Relaxed structures from a DFT study of Cp adsorbed on Ni/Si-terminated NiSi(010) (axes b < a < c)

They can include metastable forms and reference structures, such as a clean host or a free molecule. Learned potentials proposed many of the starting structures, and made any amorphous part.

A slab (C5H5Ni40Si40), relaxed in rev-vdW-DF2 with the first 32 atoms held:
90
Lattice="11.2008 0 0 -5.6004 10.3126 0 0 0 22.5" pbc="T T F"
Ni 1.742 0.04 6
Ni 7.342 0.04 6
Si -0.473 0.931 6
Si 5.128 0.931 6
Ni 1.058 2.618 6
Ni 6.659 2.618 6
Si 3.273 3.509 6
Si 8.873 3.509 6
Ni 1.742 5.196 6
Ni 7.343 5.196 6
Si -0.473 6.087 6
Si 5.128 6.087 6
Ni 1.058 7.774 6
Ni 6.659 7.774 6
Si -2.328 8.666 6
Si 3.273 8.666 6
Si 2.328 1.647 7.682
Si 7.928 1.647 7.682
Ni -1.058 2.538 7.682
Ni 4.542 2.538 7.682
Si 0.473 4.225 7.682
Si 6.073 4.225 7.682
Ni -1.742 5.117 7.682
Ni 3.858 5.117 7.682
Si -3.273 6.803 7.682
Si 2.328 6.803 7.682
Ni -1.058 7.695 7.682
Ni 4.542 7.695 7.682
Si 0.473 9.382 7.682
Si 6.073 9.382 7.682
Ni -1.742 10.273 7.682
Ni 3.858 10.273 7.682
Si -0.436 0.877 9.326
Ni 6.62 2.622 9.341
Si 3.281 3.51 9.348
Si 8.778 3.495 9.266
Ni 1.79 5.211 9.339
Si -0.392 6.14 9.266
Si -2.339 8.719 9.341
Ni 1.738 0.052 9.395
Ni 7.331 0.056 9.41
Si 5.105 0.93 9.38
Ni 1.09 2.614 9.361
Ni 7.302 5.211 9.359
Si 5.106 6.077 9.384
Ni 1.088 7.818 9.378
Ni 6.623 7.783 9.35
Si 3.294 8.656 9.386
Ni -1.057 2.525 10.791
Ni -1.723 5.142 10.754
Si 0.399 4.265 10.911
Ni 4.512 2.553 11.035
Si -3.244 6.835 10.955
Ni -1.089 7.732 10.958
Ni 3.843 10.268 11.025
Ni 3.886 0.011 11.139
Si 2.316 1.662 11.116
Si 7.968 1.739 11.056
Si 6.156 4.117 11.112
Ni 3.901 5.078 11.1
Si 2.346 6.745 11.06
Ni 4.497 7.616 11.145
Si 6.019 9.299 11.065
Si 0.425 9.419 11.068
Ni 1.689 0.028 12.543
Ni 7.321 0.151 12.523
Ni 0.853 2.724 12.493
Ni 1.543 5.244 12.532
Ni 7.613 5.224 12.458
Ni 0.959 7.755 12.504
Si -0.427 0.893 12.609
Si 9.221 3.565 12.622
Si -0.63 6.03 12.623
Ni 6.657 7.671 12.573
Si -2.454 8.602 12.64
Si 3.064 8.655 12.624
Si 3.039 3.542 12.65
Si 5.253 1.171 12.765
Si 5.342 5.772 12.819
Ni 7.028 2.761 12.851
C 3.992 3.357 14.291
C 5.02 4.538 14.392
C 4.771 2.013 14.466
C 6.325 3.841 14.661
C 6.184 2.463 14.778
H 7.192 4.386 15.04
H 3.248 3.448 15.099
H 4.327 1.355 15.226
H 4.76 5.206 15.233
H 6.914 1.808 15.258

A slab (C5H5Ni40Si40), relaxed in rev-vdW-DF2 with the first 32 atoms held:
90
Lattice="11.2008 0 0 -5.6004 10.3126 0 0 0 22.5" pbc="T T F"
Ni 1.742 0.04 6
Ni 7.342 0.04 6
Si -0.473 0.931 6
Si 5.128 0.931 6
Ni 1.058 2.618 6
Ni 6.659 2.618 6
Si 3.273 3.509 6
Si 8.873 3.509 6
Ni 1.742 5.196 6
Ni 7.343 5.196 6
Si -0.473 6.087 6
Si 5.128 6.087 6
Ni 1.058 7.774 6
Ni 6.659 7.774 6
Si -2.328 8.666 6
Si 3.273 8.666 6
Si 2.328 1.647 7.682
Si 7.928 1.647 7.682
Ni -1.058 2.538 7.682
Ni 4.542 2.538 7.682
Si 0.473 4.225 7.682
Si 6.073 4.225 7.682
Ni -1.742 5.117 7.682
Ni 3.858 5.117 7.682
Si -3.273 6.803 7.682
Si 2.328 6.803 7.682
Ni -1.058 7.695 7.682
Ni 4.542 7.695 7.682
Si 0.473 9.382 7.682
Si 6.073 9.382 7.682
Ni -1.742 10.273 7.682
Ni 3.858 10.273 7.682
Si -0.473 0.952 9.336
Ni 1.061 2.629 9.337
Si 8.863 3.515 9.345
Si -0.461 6.098 9.344
Si 5.162 6.065 9.329
Si -2.326 8.673 9.347
Si 3.221 8.676 9.307
Ni 1.747 0.053 9.36
Ni 7.323 0.054 9.381
Si 5.126 0.936 9.354
Ni 6.648 2.627 9.379
Si 3.276 3.513 9.361
Ni 1.746 5.211 9.379
Ni 7.356 5.208 9.358
Ni 1.048 7.794 9.355
Ni 6.682 7.782 9.379
Ni 4.539 7.684 10.888
Si 2.351 1.645 11.03
Ni -1.096 2.538 11.02
Si 0.474 4.169 11.019
Si 6.049 4.236 11.031
Ni -1.722 5.12 11.023
Ni 3.876 5.132 11.029
Ni -1.058 7.707 11.032
Si 6.001 9.407 10.978
Ni -1.712 10.261 11.036
Ni 3.827 10.278 10.981
Si 7.924 1.638 11.06
Ni 4.521 2.539 11.071
Si -3.229 6.817 11.076
Si 2.332 6.856 11.084
Si 0.493 9.358 11.095
Ni 1.657 0.083 12.493
Ni 1.774 5.199 12.528
Si -0.281 6.079 12.508
Ni 6.634 7.858 12.51
Ni 1.047 2.617 12.569
Ni 6.655 2.656 12.555
Ni 7.319 5.238 12.569
Si 3.401 8.616 12.643
Ni 7.412 0.024 12.707
Si -0.466 0.898 12.688
Si 5.186 0.925 12.667
Si 3.186 3.465 12.696
Si 8.784 3.5 12.675
Si 5.184 6.122 12.66
Si -2.4 8.744 12.713
Ni 1.119 7.839 12.81
C 4.956 0.038 14.356
C -1.34 8.953 14.352
C 0.85 10.08 14.532
C -0.213 7.978 14.587
C 1.009 8.648 14.762
H -0.397 6.997 15.031
H 7.047 0.472 15.124
H 4.536 0.71 15.121
H 1.89 8.219 15.243
H -2.069 8.876 15.179

A slab (C5H5Ni40Si40), relaxed in rev-vdW-DF2 with the first 32 atoms held:
90
Lattice="11.2008 0 0 -5.6004 10.3126 0 0 0 22.5" pbc="T T F"
Ni 1.742 0.04 6
Ni 7.342 0.04 6
Si -0.473 0.931 6
Si 5.128 0.931 6
Ni 1.058 2.618 6
Ni 6.659 2.618 6
Si 3.273 3.509 6
Si 8.873 3.509 6
Ni 1.742 5.196 6
Ni 7.343 5.196 6
Si -0.473 6.087 6
Si 5.128 6.087 6
Ni 1.058 7.774 6
Ni 6.659 7.774 6
Si -2.328 8.666 6
Si 3.273 8.666 6
Si 2.328 1.647 7.682
Si 7.928 1.647 7.682
Ni -1.058 2.538 7.682
Ni 4.542 2.538 7.682
Si 0.473 4.225 7.682
Si 6.073 4.225 7.682
Ni -1.742 5.117 7.682
Ni 3.858 5.117 7.682
Si -3.273 6.803 7.682
Si 2.328 6.803 7.682
Ni -1.058 7.695 7.682
Ni 4.542 7.695 7.682
Si 0.473 9.382 7.682
Si 6.073 9.382 7.682
Ni -1.742 10.273 7.682
Ni 3.858 10.273 7.682
Si -0.432 0.961 9.306
Ni 6.636 2.622 9.34
Si 8.862 3.529 9.344
Si 5.16 6.079 9.329
Ni 1.036 7.786 9.349
Si 3.22 8.672 9.305
Ni 1.779 0.046 9.356
Ni 7.317 0.052 9.369
Si 5.111 0.905 9.385
Ni 1.07 2.64 9.363
Si 3.263 3.515 9.351
Ni 1.729 5.213 9.398
Ni 7.35 5.208 9.364
Si -0.479 6.095 9.357
Ni 6.685 7.787 9.373
Si -2.303 8.668 9.371
Ni 4.528 7.705 10.902
Ni 3.87 10.304 10.897
Si 2.355 1.603 11.048
Si 7.936 1.676 10.998
Ni -1.09 2.544 11.009
Ni 4.523 2.518 11.03
Si 6.037 4.206 11.02
Ni 3.862 5.13 10.994
Si 2.353 6.875 11.048
Si 6.022 9.42 10.968
Si 0.428 4.218 11.054
Ni -1.731 5.131 11.059
Si -3.256 6.803 11.066
Ni -1.061 7.69 11.078
Si 0.519 9.306 11.107
Ni -1.698 10.23 11.144
Ni 7.455 0.093 12.519
Ni 1.031 2.61 12.539
Ni 7.298 5.217 12.546
Ni 1.752 5.252 12.483
Ni 6.559 7.842 12.484
Ni 1.673 0.045 12.55
Ni 6.664 2.65 12.57
Si 3.152 3.489 12.621
Si 5.18 6.073 12.616
Si -0.473 0.87 12.665
Si 5.279 0.901 12.666
Si 8.772 3.492 12.653
Si -0.375 6.148 12.677
Si -2.464 8.6 12.738
Si 3.41 8.715 12.655
Ni 1.247 7.841 12.794
C -0.85 6.706 14.464
C -1.694 7.998 14.499
C 0.568 7.189 14.707
C 0.545 8.594 14.934
C -0.772 9.06 14.904
H -1.209 5.92 15.143
H 1.345 6.526 15.089
H -2.612 7.923 15.101
H 1.4 9.192 15.247
H -1.084 10.065 15.189

A slab (C5H5Ni40Si40), relaxed in rev-vdW-DF2 with the first 32 atoms held:
90
Lattice="11.2008 0 0 -5.6004 10.3126 0 0 0 22.5" pbc="T T F"
Ni 1.742 0.04 6
Ni 7.342 0.04 6
Si -0.473 0.931 6
Si 5.128 0.931 6
Ni 1.058 2.618 6
Ni 6.659 2.618 6
Si 3.273 3.509 6
Si 8.873 3.509 6
Ni 1.742 5.196 6
Ni 7.343 5.196 6
Si -0.473 6.087 6
Si 5.128 6.087 6
Ni 1.058 7.774 6
Ni 6.659 7.774 6
Si -2.328 8.666 6
Si 3.273 8.666 6
Si 2.328 1.647 7.682
Si 7.928 1.647 7.682
Ni -1.058 2.538 7.682
Ni 4.542 2.538 7.682
Si 0.473 4.225 7.682
Si 6.073 4.225 7.682
Ni -1.742 5.117 7.682
Ni 3.858 5.117 7.682
Si -3.273 6.803 7.682
Si 2.328 6.803 7.682
Ni -1.058 7.695 7.682
Ni 4.542 7.695 7.682
Si 0.473 9.382 7.682
Si 6.073 9.382 7.682
Ni -1.742 10.273 7.682
Ni 3.858 10.273 7.682
Si -0.426 0.931 9.318
Si 8.838 3.519 9.306
Ni 1.772 5.194 9.341
Ni 7.34 5.209 9.348
Si -0.44 6.093 9.324
Si 5.155 6.109 9.336
Si -2.334 8.674 9.345
Si 3.255 8.673 9.342
Ni 1.759 0.055 9.357
Ni 7.311 0.051 9.395
Si 5.11 0.941 9.357
Ni 1.081 2.632 9.357
Ni 6.629 2.625 9.361
Si 3.291 3.483 9.38
Ni 1.061 7.792 9.362
Ni 6.675 7.808 9.404
Ni -1.064 2.559 10.924
Ni 3.868 10.301 10.948
Si 7.967 1.69 11.001
Si 0.463 4.24 10.998
Si 6.058 4.188 11.04
Ni -1.716 5.101 10.968
Ni 3.892 5.124 10.991
Si -3.226 6.772 11.037
Si 2.379 6.798 11.007
Ni -1.059 7.683 10.997
Ni 4.551 7.722 11.014
Ni -1.754 10.274 11.04
Si 2.289 1.597 11.098
Ni 4.507 2.496 11.136
Si 0.421 9.393 11.075
Si -5.139 9.465 11.085
Ni 7.381 0.108 12.498
Ni 1.732 5.249 12.547
Ni 7.372 5.185 12.549
Ni 1.086 7.784 12.514
Ni 6.68 7.815 12.489
Si -0.529 1.001 12.649
Ni 6.714 2.642 12.576
Ni 1.001 2.695 12.551
Si 3.171 3.564 12.621
Si -0.396 6.054 12.619
Si 5.249 6.07 12.618
Si -2.395 8.67 12.615
Si 3.189 8.669 12.614
Si 8.874 3.459 12.688
Ni 1.653 0.136 12.814
Si 5.217 0.9 12.77
C 4.238 0.307 14.349
C -1.6 9.098 14.408
C 2.816 0.832 14.456
H 2.632 1.887 14.657
H -0.764 8.441 14.666
C -3.614 10.125 15.007
C -2.896 8.916 15.051
H 4.819 0.628 15.24
H -3.281 7.965 15.421
H -4.61 10.27 15.425
